Relaxed crystal structures

Zn2Ni11O13 (Immm), relaxed in r2SCAN+U:
{"group": "Immm", "cell": {"a": 2.967, "b": 4.193, "c": 38.604}, "sites": [["Zn", "4i", 0, 0, 0.1537], ["Ni", "2a", 0, 0, 0], ["Ni", "4i", 0, 0, 0.0764], ["Ni", "4i", 0, 0, 0.231], ["Ni", "4i", 0, 0, 0.3076], ["Ni", "4i", 0, 0, 0.3851], ["Ni", "4i", 0, 0, 0.4617], ["O", "2d", 0.5, 0, 0.5], ["O", "4j", 0.5, 0, 0.0382], ["O", "4j", 0.5, 0, 0.1144], ["O", "4j", 0.5, 0, 0.193], ["O", "4j", 0.5, 0, 0.2694], ["O", "4j", 0.5, 0, 0.3463], ["O", "4j", 0.5, 0, 0.4234]]}

Ni2SiO4 (Fd-3m), relaxed in HSE06:
{"group": "Fd-3m", "origin": 2, "cell": {"a": 8.046}, "sites": [["Ni", "16d", 0.5, 0.5, 0.5], ["Si", "8a", 0.125, 0.125, 0.125], ["O", "32e", 0.2437, 0.2437, 0.2437]]}
